Relaxed structures from a DFT study of the reaction O-Hf(C5H5)(NMe2)2* + NH3 → O-Hf(C5H5)(NH2)(NMe2)* + HNMe2 (co-reactant's ligand exchange; following O-H* + HfCp(NMe2)3 → O-Hf(C5H5)(NMe2)2* + HNMe2; the grafted Hf is bonded to one O of the surface) on α-cristobalite SiO2(101) with 4.9 single silanols per nm²

They can include metastable forms and reference structures, such as a clean host or a free molecule. Learned potentials proposed many of the starting structures, and made any amorphous part.

A slab (C9H35HfN3O64Si32), relaxed in r2SCAN+rVV10 with the first 40 atoms held:
144
Lattice="12.8567 0 0 -2.0524 12.6918 0 0 0 25" pbc="T T F"
H 7.08 2.814 6
H 3.353 5.987 6
H -0.375 9.16 6
H 8.755 12.333 6
H 1.73 0.184 6.474
H 10.859 3.357 6.474
H 7.132 6.53 6.474
H 3.405 9.703 6.474
O 5.86 1.102 7.332
O 2.133 4.275 7.332
O 11.262 7.448 7.332
O 7.535 10.621 7.332
Si 6.589 2.542 7.355
Si 2.862 5.715 7.355
Si -0.866 8.888 7.355
Si 8.264 12.061 7.355
Si 2.254 0.294 7.843
O 9.266 0.518 7.774
Si 11.383 3.467 7.843
O 5.539 3.691 7.774
Si 7.656 6.64 7.843
O 1.812 6.864 7.774
Si 3.929 9.813 7.843
O 10.942 10.037 7.774
O 0 2.816 7.898
O 9.129 5.989 7.898
O 5.402 9.162 7.898
O 1.675 12.335 7.898
Si 5.232 0.017 8.345
O 2.383 1.84 8.29
Si 1.505 3.19 8.345
O 11.512 5.013 8.29
Si 10.634 6.363 8.345
O 7.785 8.186 8.29
Si 6.907 9.536 8.345
O 4.058 11.358 8.29
O 7.806 2.577 8.414
O 4.078 5.75 8.414
O 0.351 8.923 8.414
O 9.48 12.096 8.414
Si 9.1 1.721 8.839
O 10.41 2.668 8.867
Si 5.38 4.894 8.85
O 6.681 5.851 8.862
Si 1.649 8.065 8.858
O 2.954 9.018 8.864
Si 10.774 11.238 8.855
O -0.773 12.186 8.867
O 1.572 3.805 9.836
O 10.69 7.013 9.818
O 6.948 10.186 9.819
O 5.241 0.597 9.856
O 8.832 1.149 10.321
O 5.22 4.321 10.35
O 1.458 7.496 10.361
O 10.525 10.689 10.355
O 9.294 5.283 11.195
O 5.492 8.5 11.192
Si 4.655 0.362 11.345
O 0.227 2.081 11.277
Si 0.968 3.517 11.302
Si 10.052 6.71 11.26
Si 6.286 9.909 11.256
O 1.805 11.649 11.398
O -0.097 4.69 11.632
O 9.008 7.885 11.626
O 5.28 11.108 11.634
O 3.662 1.581 11.713
O 10.905 0.65 11.839
Si 9.443 1.322 11.802
Si 5.735 4.539 11.87
Si 1.949 7.665 11.897
Si 11.056 10.83 11.878
O -0.336 10.174 11.972
O 7.209 3.92 12.095
O 3.439 7.071 12.093
O 9.591 2.873 12.228
O 5.854 6.11 12.238
Si 12.392 1.071 12.333
Si 8.763 4.255 12.338
Si 4.98 7.462 12.332
O 5.858 0.395 12.433
O 2.122 3.559 12.43
O 11.219 6.712 12.38
O 2.022 9.207 12.357
O 7.451 9.89 12.379
Si 1.163 10.585 12.447
O -1.689 12.367 12.37
Si 8.759 9.021 12.747
O 8.463 0.549 12.83
Si 3.469 2.74 12.831
O 4.699 3.788 12.841
Si -0.333 5.826 12.756
O 0.941 6.819 12.848
O 10.022 10.028 12.849
Si 5.136 12.242 12.784
O 12.343 1.812 13.773
O 8.996 4.949 13.798
O 5.175 8.171 13.792
O 1.172 11.164 13.932
H 9.906 4.921 14.126
O -0.694 5.11 14.177
H 6.072 8.145 14.153
O 8.406 8.312 14.175
O 3.349 2.141 14.324
H -0.409 4.191 14.27
H 8.702 7.401 14.292
H 4.962 10.605 14.278
O 5.065 11.561 14.255
H 11.814 1.246 14.407
H 3.283 1.193 14.484
H -0.118 8.498 14.598
H 10.988 8.456 14.707
H 9.204 11.73 14.655
H 7.832 12.608 14.678
H 3.511 9.412 15.047
N 8.785 12.576 15.032
C -0.957 8.601 15.296
H -1.243 12.537 15.386
H 1.349 1.504 15.629
N -0.951 9.903 15.937
Hf 0.846 10.86 15.882
H -0.887 7.775 16.023
C 3.019 9.632 15.982
H 8.727 12.443 16.035
C 1.252 0.531 16.118
H 1.72 7.84 16.202
H 9.831 9.935 16.317
N 2.542 0.033 16.59
C 2.066 8.786 16.594
H 3.831 11.613 16.586
C 10.791 10.049 16.843
C 3.183 10.776 16.799
H 0.536 0.638 16.947
H 3.236 1.972 17.01
H 10.807 11.03 17.324
C 3.161 0.987 17.486
H 10.806 9.286 17.639
H 4.167 0.671 17.756
C 1.632 9.404 17.788
C 2.321 10.631 17.915
H 2.576 1.108 18.41
H 0.889 9.016 18.469
H 2.2 11.336 18.723

A slab (C9H35HfN3O64Si32), relaxed in r2SCAN+rVV10 with the first 40 atoms held:
144
Lattice="12.8567 0 0 -2.0524 12.6918 0 0 0 25" pbc="T T F"
H 7.08 2.814 6
H 3.353 5.987 6
H -0.375 9.16 6
H 8.755 12.333 6
H 1.73 0.184 6.474
H 10.859 3.357 6.474
H 7.132 6.53 6.474
H 3.405 9.703 6.474
O 5.86 1.102 7.332
O 2.133 4.275 7.332
O 11.262 7.448 7.332
O 7.535 10.621 7.332
Si 6.589 2.542 7.355
Si 2.862 5.715 7.355
Si -0.866 8.888 7.355
Si 8.264 12.061 7.355
Si 2.254 0.294 7.843
O 9.266 0.518 7.774
Si 11.383 3.467 7.843
O 5.539 3.691 7.774
Si 7.656 6.64 7.843
O 1.812 6.864 7.774
Si 3.929 9.813 7.843
O 10.942 10.037 7.774
O 0 2.816 7.898
O 9.129 5.989 7.898
O 5.402 9.162 7.898
O 1.675 12.335 7.898
Si 5.232 0.017 8.345
O 2.383 1.84 8.29
Si 1.505 3.19 8.345
O 11.512 5.013 8.29
Si 10.634 6.363 8.345
O 7.785 8.186 8.29
Si 6.907 9.536 8.345
O 4.058 11.358 8.29
O 7.806 2.577 8.414
O 4.078 5.75 8.414
O 0.351 8.923 8.414
O 9.48 12.096 8.414
Si 9.101 1.721 8.839
O 10.41 2.668 8.867
Si 5.379 4.894 8.85
O 6.68 5.851 8.864
Si 1.646 8.064 8.855
O 2.955 9.013 8.866
Si 10.775 11.238 8.852
O -0.772 12.187 8.866
O 1.583 3.812 9.832
O 10.687 7.014 9.818
O 6.959 10.156 9.833
O 5.25 0.596 9.858
O 8.842 1.15 10.323
O 10.529 10.687 10.349
O 5.212 4.325 10.352
O 1.421 7.495 10.353
O 9.301 5.28 11.194
O 0.246 2.071 11.25
Si 0.983 3.508 11.295
Si 10.06 6.707 11.265
O 5.506 8.499 11.256
Si 6.33 9.893 11.289
Si 4.683 0.338 11.351
O 1.869 11.606 11.393
O -0.089 4.669 11.634
O 9.018 7.878 11.646
O 3.664 1.532 11.734
O 5.334 11.105 11.653
O 10.928 0.651 11.829
Si 9.466 1.324 11.799
Si 5.733 4.516 11.873
Si 1.942 7.634 11.879
O -0.303 10.169 11.925
Si 11.088 10.83 11.86
O 3.428 7.005 11.996
O 7.214 3.906 12.07
O 9.606 2.876 12.225
Si 12.42 1.066 12.315
Si 8.764 4.25 12.329
O 5.83 6.08 12.288
Si 4.948 7.429 12.328
O -1.652 12.368 12.348
O 5.891 0.391 12.434
O 2.138 3.536 12.422
O 11.235 6.696 12.375
O 2.036 9.167 12.369
O 7.493 9.869 12.411
Si 1.19 10.557 12.433
O 8.496 0.55 12.835
Si 3.472 2.704 12.837
O 4.714 3.74 12.842
Si -0.327 5.803 12.76
Si 8.818 9.015 12.782
O 10.066 10.042 12.845
Si 5.168 12.242 12.793
O 0.955 6.787 12.851
O 12.379 1.809 13.754
O 8.958 4.942 13.795
O 5.101 8.176 13.774
O 1.164 11.15 13.913
H 9.865 4.957 14.132
O -0.686 5.084 14.179
O 8.645 8.336 14.244
O 3.339 2.127 14.337
H -0.43 4.154 14.252
H 8.528 7.38 14.266
H 5.309 10.641 14.325
O 5.053 11.567 14.264
H 11.862 1.239 14.394
H 3.271 1.182 14.511
H 5.015 7.65 14.572
H -0.083 8.501 14.588
H 7.895 12.601 14.632
H 9.262 11.713 14.655
H 11.027 8.396 14.757
H 3.551 9.62 14.936
N 8.835 12.563 15.016
C -0.904 8.573 15.312
H -1.233 12.519 15.393
H 1.343 1.488 15.66
C 3.082 9.722 15.901
Hf 0.859 10.847 15.865
H -0.779 7.75 16.035
H 1.848 7.871 16.009
N -0.923 9.876 15.956
H 8.746 12.437 16.017
C 1.258 0.506 16.134
H 9.863 9.864 16.346
C 2.167 8.799 16.461
N 2.555 0.013 16.592
H 3.804 11.697 16.616
C 3.197 10.82 16.785
C 10.821 10.002 16.867
H 0.544 0.591 16.967
H 3.239 1.946 17.051
H 10.821 10.985 17.344
C 3.165 0.952 17.508
H 10.858 9.243 17.666
C 1.709 9.326 17.691
H 4.171 0.633 17.778
C 2.343 10.573 17.89
H 0.986 8.866 18.348
H 2.575 1.054 18.431
H 2.192 11.226 18.735

A slab (C9H35HfN3O64Si32), relaxed in r2SCAN+rVV10 with the first 40 atoms held:
144
Lattice="12.8567 0 0 -2.0524 12.6918 0 0 0 25" pbc="T T F"
H 7.08 2.814 6
H 3.353 5.987 6
H -0.375 9.16 6
H 8.755 12.333 6
H 1.73 0.184 6.474
H 10.859 3.357 6.474
H 7.132 6.53 6.474
H 3.405 9.703 6.474
O 5.86 1.102 7.332
O 2.133 4.275 7.332
O 11.262 7.448 7.332
O 7.535 10.621 7.332
Si 6.589 2.542 7.355
Si 2.862 5.715 7.355
Si -0.866 8.888 7.355
Si 8.264 12.061 7.355
Si 2.254 0.294 7.843
O 9.266 0.518 7.774
Si 11.383 3.467 7.843
O 5.539 3.691 7.774
Si 7.656 6.64 7.843
O 1.812 6.864 7.774
Si 3.929 9.813 7.843
O 10.942 10.037 7.774
O 0 2.816 7.898
O 9.129 5.989 7.898
O 5.402 9.162 7.898
O 1.675 12.335 7.898
Si 5.232 0.017 8.345
O 2.383 1.84 8.29
Si 1.505 3.19 8.345
O 11.512 5.013 8.29
Si 10.634 6.363 8.345
O 7.785 8.186 8.29
Si 6.907 9.536 8.345
O 4.058 11.358 8.29
O 7.806 2.577 8.414
O 4.078 5.75 8.414
O 0.351 8.923 8.414
O 9.48 12.096 8.414
Si 9.11 1.724 8.841
O 10.409 2.679 8.863
Si 5.376 4.89 8.855
O 6.678 5.848 8.863
Si 1.648 8.067 8.855
O 2.956 9.017 8.865
Si 10.776 11.238 8.85
O -0.772 12.187 8.866
O 1.563 3.866 9.804
O 10.669 7.016 9.818
O 6.915 10.154 9.839
O 5.234 0.574 9.865
O 8.942 1.151 10.339
O 5.2 4.295 10.348
O 10.529 10.678 10.343
O 1.437 7.513 10.357
O 0.22 2.085 11.14
Si 0.917 3.546 11.239
O 9.18 5.36 11.195
Si 4.63 0.342 11.346
Si 10 6.753 11.255
O 5.482 8.533 11.333
Si 6.283 9.938 11.306
O 1.823 11.614 11.454
O -0.179 4.679 11.59
O 8.997 7.961 11.616
O 3.611 1.556 11.669
O 5.308 11.177 11.658
Si 9.494 1.406 11.837
Si 5.687 4.5 11.882
Si 1.919 7.65 11.896
Si 11.089 10.833 11.853
O -0.32 10.149 11.96
O 10.96 0.78 12.054
O 7.167 3.895 12.119
O 3.402 7.037 12.071
O 9.6 2.972 12.201
O 5.797 6.071 12.239
Si 12.517 1.104 12.308
Si 8.707 4.31 12.341
O -1.61 12.387 12.277
O 5.827 0.427 12.443
O 2.08 3.598 12.358
O 11.164 6.713 12.379
Si 4.931 7.426 12.388
O 2.006 9.172 12.421
O 7.465 9.954 12.414
Si 1.155 10.562 12.512
Si -0.395 5.811 12.73
O 8.464 0.651 12.82
Si 3.376 2.717 12.772
O 4.653 3.71 12.845
O 0.899 6.776 12.807
Si 8.778 9.08 12.765
O 10.055 10.067 12.843
Si 5.148 12.342 12.772
O -0.126 1.887 13.725
O 8.934 4.991 13.805
O 5.034 8.003 13.906
O 1.117 11.15 13.988
H 0.738 1.769 14.147
H 9.84 4.948 14.144
O -0.754 5.088 14.143
O 3.003 2.058 14.212
H 5.922 8.156 14.249
O 8.465 8.373 14.197
H -0.428 4.187 14.26
H 8.775 7.47 14.327
O 5.033 11.716 14.273
H 3.191 1.125 14.366
H -1.416 8.835 14.805
H 5.848 11.726 14.781
H 1.031 7.748 14.893
H 3.107 9.145 15.005
H 3.661 10.655 15.103
H 10.629 11.018 15.138
H 12.311 0.047 15.165
N 3.053 9.986 15.573
C 0.529 8.238 15.712
C -0.764 8.807 15.667
C 10.713 11.922 15.739
H 3.276 12.597 15.937
Hf 0.779 10.796 15.977
N -0.766 12.215 16.095
H 0.802 1.583 16.256
H 3.5 9.766 16.456
H 10.08 11.79 16.637
C 1.314 0.783 16.813
C -1.046 9.342 16.949
H 2.335 1.11 16.998
C 1.041 8.421 17.014
C 3.049 12.647 17.003
H 10.901 9.838 17.244
H 4.99 1.02 17.256
N 1.849 11.909 17.332
H 2.008 8.097 17.367
H 3.937 12.284 17.552
H 0.791 0.715 17.783
C 0.072 9.104 17.777
C 1.482 12.122 18.714
H 0.168 9.389 18.814
H 0.508 11.684 18.934
H 3.469 0.503 18.953
H 2.219 11.685 19.407

A slab (C7H28HfN2O64Si32), relaxed in r2SCAN+rVV10 with the first 40 atoms held:
134
Lattice="12.8567 0 0 -2.0524 12.6918 0 0 0 25" pbc="T T F"
H 7.08 2.814 6
H 3.353 5.987 6
H -0.375 9.16 6
H 8.755 12.333 6
H 1.73 0.184 6.474
H 10.859 3.357 6.474
H 7.132 6.53 6.474
H 3.405 9.703 6.474
O 5.86 1.102 7.332
O 2.133 4.275 7.332
O 11.262 7.448 7.332
O 7.535 10.621 7.332
Si 6.589 2.542 7.355
Si 2.862 5.715 7.355
Si -0.866 8.888 7.355
Si 8.264 12.061 7.355
Si 2.254 0.294 7.843
O 9.266 0.518 7.774
Si 11.383 3.467 7.843
O 5.539 3.691 7.774
Si 7.656 6.64 7.843
O 1.812 6.864 7.774
Si 3.929 9.813 7.843
O 10.942 10.037 7.774
O 0 2.816 7.898
O 9.129 5.989 7.898
O 5.402 9.162 7.898
O 1.675 12.335 7.898
Si 5.232 0.017 8.345
O 2.383 1.84 8.29
Si 1.505 3.19 8.345
O 11.512 5.013 8.29
Si 10.634 6.363 8.345
O 7.785 8.186 8.29
Si 6.907 9.536 8.345
O 4.058 11.358 8.29
O 7.806 2.577 8.414
O 4.078 5.75 8.414
O 0.351 8.923 8.414
O 9.48 12.096 8.414
Si 10.773 11.237 8.847
Si 9.109 1.72 8.853
O 10.408 2.679 8.863
Si 5.377 4.891 8.852
O 6.679 5.847 8.864
Si 1.651 8.064 8.853
O 2.952 9.021 8.864
O -0.775 12.187 8.867
O 5.248 0.647 9.835
O 1.527 3.838 9.818
O 10.678 7.01 9.82
O 6.91 10.179 9.827
O 5.191 4.298 10.343
O 1.471 7.478 10.35
O 10.509 10.66 10.331
O 8.959 1.151 10.358
O 0.134 2.131 11.247
O 9.223 5.33 11.206
O 1.749 11.68 11.242
Si 4.6 0.398 11.295
Si 0.882 3.569 11.265
Si 10.006 6.747 11.255
O 5.489 8.518 11.265
Si 6.273 9.935 11.287
O -0.159 4.756 11.614
O 8.981 7.943 11.594
O 3.598 1.611 11.664
O 5.265 11.133 11.67
Si 11.057 10.821 11.842
Si 9.437 1.369 11.892
Si 5.686 4.514 11.871
Si 1.948 7.688 11.884
O -0.335 10.162 11.94
O 7.162 3.905 12.106
O 3.42 7.08 12.141
O 10.908 0.76 12.167
O 5.808 6.083 12.22
O 9.557 2.937 12.265
O 2.046 9.252 12.268
Si 1.172 10.614 12.321
O -1.649 12.376 12.256
O 5.762 0.386 12.421
Si 12.471 1.089 12.383
O 2.052 3.62 12.374
Si 8.702 4.301 12.351
O 11.16 6.755 12.391
Si 4.97 7.454 12.377
O 7.461 9.94 12.386
Si -0.374 5.895 12.746
Si 8.763 9.059 12.748
O 8.37 0.611 12.831
Si 3.364 2.763 12.786
O 4.653 3.743 12.845
O 0.897 6.893 12.832
O 10.048 10.041 12.844
Si 5.068 12.276 12.807
O 8.907 5.017 13.807
O 1.253 11.264 13.779
O -0.101 1.744 13.851
O 5.179 8.074 13.864
H 0.836 1.788 14.105
H 6.089 8.241 14.143
O 2.971 2.146 14.227
H 9.807 4.972 14.158
O -0.713 5.193 14.179
H 8.672 7.388 14.229
O 8.432 8.32 14.162
H -0.329 4.325 14.342
O 4.963 11.688 14.306
H 4.302 11.023 14.571
H 3.63 1.609 14.754
H 1.676 8.835 15.092
H -1.539 12.032 15.185
H 3.321 8.229 15.253
H 5.558 0.668 15.369
Hf 1.569 11.552 15.686
N 4.647 0.641 15.821
C 2.548 8.818 15.757
N 3.02 10.173 16.042
C -0.916 11.842 16.047
H -0.835 9.617 16.11
C -0.535 10.567 16.531
H 4.654 1.3 16.587
H 4.968 9.585 16.59
H 1.674 1.195 16.733
H 2.253 8.295 16.678
C 1.748 0.125 16.863
C 4.125 10.168 16.982
H 4.474 11.185 17.161
C 0.302 10.755 17.662
H 3.835 9.721 17.944
C 0.447 12.148 17.861
H 0.751 9.975 18.257
H 1.037 12.619 18.634

A slab (C7H28HfN2O64Si32), relaxed in r2SCAN+rVV10 with the first 40 atoms held:
134
Lattice="12.8567 0 0 -2.0524 12.6918 0 0 0 25" pbc="T T F"
H 7.08 2.814 6
H 3.353 5.987 6
H -0.375 9.16 6
H 8.755 12.333 6
H 1.73 0.184 6.474
H 10.859 3.357 6.474
H 7.132 6.53 6.474
H 3.405 9.703 6.474
O 5.86 1.102 7.332
O 2.133 4.275 7.332
O 11.262 7.448 7.332
O 7.535 10.621 7.332
Si 6.589 2.542 7.355
Si 2.862 5.715 7.355
Si -0.866 8.888 7.355
Si 8.264 12.061 7.355
Si 2.254 0.294 7.843
O 9.266 0.518 7.774
Si 11.383 3.467 7.843
O 5.539 3.691 7.774
Si 7.656 6.64 7.843
O 1.812 6.864 7.774
Si 3.929 9.813 7.843
O 10.942 10.037 7.774
O 0 2.816 7.898
O 9.129 5.989 7.898
O 5.402 9.162 7.898
O 1.675 12.335 7.898
Si 5.232 0.017 8.345
O 2.383 1.84 8.29
Si 1.505 3.19 8.345
O 11.512 5.013 8.29
Si 10.634 6.363 8.345
O 7.785 8.186 8.29
Si 6.907 9.536 8.345
O 4.058 11.358 8.29
O 7.806 2.577 8.414
O 4.078 5.75 8.414
O 0.351 8.923 8.414
O 9.48 12.096 8.414
Si 10.774 11.237 8.846
Si 9.109 1.72 8.854
O 10.408 2.679 8.863
Si 5.378 4.893 8.855
O 6.68 5.848 8.863
Si 1.65 8.065 8.852
O 2.953 9.02 8.865
O -0.775 12.186 8.867
O 5.233 0.639 9.839
O 1.525 3.834 9.819
O 10.676 7.01 9.82
O 6.935 10.179 9.824
O 1.459 7.483 10.349
O 10.509 10.651 10.325
O 8.956 1.15 10.36
O 5.197 4.331 10.36
O 9.239 5.313 11.207
O 5.488 8.504 11.228
Si 4.602 0.407 11.311
O 0.146 2.127 11.262
Si 0.892 3.567 11.273
Si 10.008 6.736 11.255
Si 6.279 9.918 11.268
O 1.76 11.684 11.295
O -0.157 4.751 11.616
O 8.968 7.921 11.597
O 5.264 11.118 11.629
O 3.608 1.619 11.689
Si 11.058 10.811 11.836
Si 9.444 1.358 11.893
Si 5.685 4.534 11.892
Si 1.939 7.686 11.882
O -0.334 10.148 11.935
O 7.163 3.927 12.12
O 3.416 7.08 12.118
O 10.917 0.756 12.157
O -1.644 12.363 12.249
O 9.544 2.922 12.282
O 5.805 6.102 12.278
O 2.05 9.244 12.28
Si 1.166 10.601 12.348
O 5.795 0.412 12.409
Si 12.481 1.078 12.39
O 2.064 3.635 12.374
Si 8.709 4.298 12.36
O 11.162 6.754 12.39
Si 4.957 7.47 12.362
O 7.444 9.919 12.39
Si -0.374 5.89 12.746
Si 8.756 9.044 12.745
O 8.386 0.576 12.831
Si 3.366 2.772 12.816
O 0.897 6.887 12.835
O 10.039 10.027 12.827
Si 5.074 12.258 12.765
O 4.656 3.757 12.859
O 8.929 5.018 13.812
O 5.145 8.182 13.824
O 1.208 11.222 13.818
O -0.104 1.72 13.863
H 0.811 1.655 14.184
H 9.831 4.967 14.157
O -0.721 5.195 14.181
H 8.702 7.393 14.249
H 6.045 8.168 14.178
O 8.429 8.315 14.166
H 4.869 10.609 14.247
O 4.876 11.572 14.228
O 2.975 2.173 14.253
H -0.289 4.356 14.377
H 3.603 1.609 14.809
H 3.075 8.999 15.127
H -1.484 10.694 15.097
H 10.345 12.113 15.283
H 5.408 0.471 15.353
H 0.511 8.498 15.709
Hf 1.255 11.573 15.733
N 4.507 0.577 15.815
C -1.752 11.501 15.785
C 2.537 9.387 15.98
N -0.588 12.292 16.136
C 1.176 9.126 16.286
H 4.681 1.111 16.659
H 0.394 1.339 16.659
H 10.638 11.043 16.67
C 3.048 10.254 16.966
H 4.047 10.662 16.998
C 1.15 0.657 17.073
H 2.037 1.255 17.3
C 0.851 9.825 17.472
C 2.005 10.536 17.885
H 0.75 0.264 18.021
H -0.109 9.831 17.966
H 2.08 11.175 18.753

A slab (C7H28HfN2O64Si32), relaxed in r2SCAN+rVV10 with the first 40 atoms held:
134
Lattice="12.8567 0 0 -2.0524 12.6918 0 0 0 25" pbc="T T F"
H 7.08 2.814 6
H 3.353 5.987 6
H -0.375 9.16 6
H 8.755 12.333 6
H 1.73 0.184 6.474
H 10.859 3.357 6.474
H 7.132 6.53 6.474
H 3.405 9.703 6.474
O 5.86 1.102 7.332
O 2.133 4.275 7.332
O 11.262 7.448 7.332
O 7.535 10.621 7.332
Si 6.589 2.542 7.355
Si 2.862 5.715 7.355
Si -0.866 8.888 7.355
Si 8.264 12.061 7.355
Si 2.254 0.294 7.843
O 9.266 0.518 7.774
Si 11.383 3.467 7.843
O 5.539 3.691 7.774
Si 7.656 6.64 7.843
O 1.812 6.864 7.774
Si 3.929 9.813 7.843
O 10.942 10.037 7.774
O 0 2.816 7.898
O 9.129 5.989 7.898
O 5.402 9.162 7.898
O 1.675 12.335 7.898
Si 5.232 0.017 8.345
O 2.383 1.84 8.29
Si 1.505 3.19 8.345
O 11.512 5.013 8.29
Si 10.634 6.363 8.345
O 7.785 8.186 8.29
Si 6.907 9.536 8.345
O 4.058 11.358 8.29
O 7.806 2.577 8.414
O 4.078 5.75 8.414
O 0.351 8.923 8.414
O 9.48 12.096 8.414
Si 10.775 11.237 8.849
Si 9.109 1.72 8.855
O 10.408 2.679 8.863
Si 5.376 4.891 8.86
O 6.681 5.845 8.864
Si 1.65 8.066 8.851
O 2.954 9.018 8.865
O -0.776 12.189 8.866
O 5.241 0.649 9.837
O 1.508 3.856 9.807
O 10.668 7.006 9.822
O 6.953 10.166 9.825
O 10.527 10.653 10.332
O 8.959 1.151 10.361
O 5.184 4.339 10.371
O 1.45 7.496 10.351
O 9.22 5.321 11.218
O 5.496 8.488 11.231
O 1.758 11.674 11.244
Si 4.607 0.393 11.304
O 0.141 2.148 11.26
Si 0.879 3.592 11.26
Si 9.993 6.744 11.256
Si 6.28 9.908 11.26
O -0.169 4.769 11.62
O 8.96 7.936 11.593
O 5.26 11.115 11.575
O 3.603 1.597 11.697
Si 9.429 1.358 11.9
Si 5.66 4.526 11.912
Si 1.925 7.702 11.884
Si 11.056 10.825 11.851
O -0.332 10.177 11.982
O 7.143 3.932 12.132
O 3.4 7.092 12.119
O 10.909 0.775 12.177
O -1.656 12.384 12.248
O 9.518 2.924 12.29
O 2.076 3.666 12.331
O 5.768 6.09 12.317
O 2.043 9.258 12.294
Si 1.181 10.63 12.344
O 5.788 0.371 12.414
Si 12.474 1.101 12.39
Si 8.689 4.303 12.369
O 11.145 6.767 12.393
Si 4.941 7.473 12.372
O 7.431 9.923 12.396
Si 8.749 9.054 12.748
Si 5.077 12.221 12.748
O 8.374 0.56 12.825
Si 3.336 2.759 12.803
Si -0.389 5.909 12.75
O 0.883 6.905 12.837
O 10.025 10.045 12.83
O 4.642 3.722 12.878
O 8.91 5.023 13.821
O 5.115 8.207 13.826
O 1.295 11.314 13.788
O -0.086 1.734 13.864
H 0.858 1.875 14.07
H 4.852 10.498 14.129
O 2.822 2.175 14.209
H 9.813 4.975 14.165
O -0.737 5.218 14.186
H 8.691 7.392 14.239
H 6.013 8.203 14.184
O 8.427 8.317 14.165
O 4.939 11.458 14.177
H -0.302 4.385 14.397
H 3.237 1.512 14.87
H 2.279 8.673 15.148
H -1.549 12.361 15.177
H 5.592 0.169 15.383
Hf 0.91 11.454 15.701
H 5.389 1.875 15.806
N -1.079 11.732 15.823
C 1.936 9.199 16.027
C 5.141 0.848 16.109
N 3.693 0.658 16.172
H -0.175 8.521 16.23
H -1.788 11.25 16.356
C 0.645 9.121 16.598
H 3.716 10.417 16.593
C 2.697 10.117 16.792
H 3.323 2.565 17.004
H 5.615 0.666 17.084
H 2.021 1.378 17.225
C 3.104 1.508 17.203
C 0.61 9.987 17.72
C 1.878 10.599 17.843
H 3.503 1.269 18.198
H -0.241 10.159 18.361
H 2.168 11.32 18.593

A slab (C7H28HfN2O64Si32), relaxed in r2SCAN+rVV10 with the first 40 atoms held:
134
Lattice="12.8567 0 0 -2.0524 12.6918 0 0 0 25" pbc="T T F"
H 7.08 2.814 6
H 3.353 5.987 6
H -0.375 9.16 6
H 8.755 12.333 6
H 1.73 0.184 6.474
H 10.859 3.357 6.474
H 7.132 6.53 6.474
H 3.405 9.703 6.474
O 5.86 1.102 7.332
O 2.133 4.275 7.332
O 11.262 7.448 7.332
O 7.535 10.621 7.332
Si 6.589 2.542 7.355
Si 2.862 5.715 7.355
Si -0.866 8.888 7.355
Si 8.264 12.061 7.355
Si 2.254 0.294 7.843
O 9.266 0.518 7.774
Si 11.383 3.467 7.843
O 5.539 3.691 7.774
Si 7.656 6.64 7.843
O 1.812 6.864 7.774
Si 3.929 9.813 7.843
O 10.942 10.037 7.774
O 0 2.816 7.898
O 9.129 5.989 7.898
O 5.402 9.162 7.898
O 1.675 12.335 7.898
Si 5.232 0.017 8.345
O 2.383 1.84 8.29
Si 1.505 3.19 8.345
O 11.512 5.013 8.29
Si 10.634 6.363 8.345
O 7.785 8.186 8.29
Si 6.907 9.536 8.345
O 4.058 11.358 8.29
O 7.806 2.577 8.414
O 4.078 5.75 8.414
O 0.351 8.923 8.414
O 9.48 12.096 8.414
Si 9.11 1.722 8.846
Si 10.775 11.239 8.849
O 10.408 2.68 8.864
Si 5.377 4.889 8.853
O 6.678 5.848 8.863
Si 1.65 8.063 8.855
O 2.952 9.021 8.864
O -0.773 12.186 8.866
O 5.23 0.616 9.848
O 1.548 3.86 9.807
O 10.672 7.015 9.819
O 6.916 10.175 9.83
O 8.95 1.147 10.346
O 5.199 4.284 10.34
O 10.514 10.681 10.341
O 1.471 7.474 10.35
O 0.177 2.126 11.19
O 9.197 5.362 11.214
Si 4.604 0.408 11.325
Si 0.904 3.576 11.25
Si 10.004 6.764 11.258
O 5.468 8.546 11.28
Si 6.271 9.951 11.289
O 1.777 11.683 11.379
O -0.164 4.741 11.597
O 8.997 7.976 11.604
O 3.605 1.628 11.667
O 5.29 11.177 11.662
Si 9.47 1.39 11.86
Si 5.692 4.509 11.867
Si 1.949 7.667 11.887
O -0.331 10.166 11.941
Si 11.071 10.845 11.85
O 10.939 0.773 12.109
O 7.168 3.898 12.114
O 3.426 7.065 12.133
O 9.584 2.959 12.218
O 5.826 6.086 12.182
Si 12.495 1.116 12.344
Si 8.706 4.307 12.347
O 2.043 9.222 12.292
O -1.622 12.401 12.271
O 5.8 0.459 12.421
O 2.06 3.632 12.371
O 11.164 6.752 12.387
Si 4.975 7.444 12.369
O 7.45 9.959 12.403
Si 1.167 10.579 12.403
Si -0.378 5.873 12.736
O 8.426 0.631 12.828
Si 3.367 2.768 12.805
O 0.903 6.858 12.83
Si 8.768 9.092 12.753
O 10.043 10.083 12.849
Si 5.092 12.339 12.775
O 4.654 3.757 12.85
O -0.13 1.847 13.785
O 8.929 4.985 13.816
O 5.213 8.032 13.866
O 1.179 11.128 13.901
H 0.795 1.9 14.079
H 9.838 4.944 14.147
O 2.964 2.141 14.229
O -0.729 5.158 14.16
H 6.131 8.052 14.167
O 8.424 8.365 14.172
H -0.377 4.27 14.293
H 8.782 7.481 14.31
O 4.851 11.732 14.268
H 5.581 11.24 14.652
H 3.549 1.517 14.776
H 1.505 0.051 14.908
H 3.89 9.451 15.116
H 1.567 8.163 15.303
H 5.358 0.562 15.511
H 10.831 12.028 15.542
Hf 1.474 11.292 15.836
C -1.091 12.526 15.832
N 4.401 0.504 15.852
C 3.206 9.523 15.946
C 1.976 8.833 16.046
H 0.706 0.795 16.299
H 4.344 1.098 16.673
N -0.29 11.692 16.719
C 3.358 10.319 17.109
C 1.364 9.203 17.264
H 4.189 10.97 17.33
H 0.403 8.859 17.615
H 10.934 10.759 17.678
C 2.216 10.121 17.924
C -1.028 11.355 17.913
H -1.371 12.262 18.428
H -0.412 10.79 18.609
H 2.024 10.598 18.874
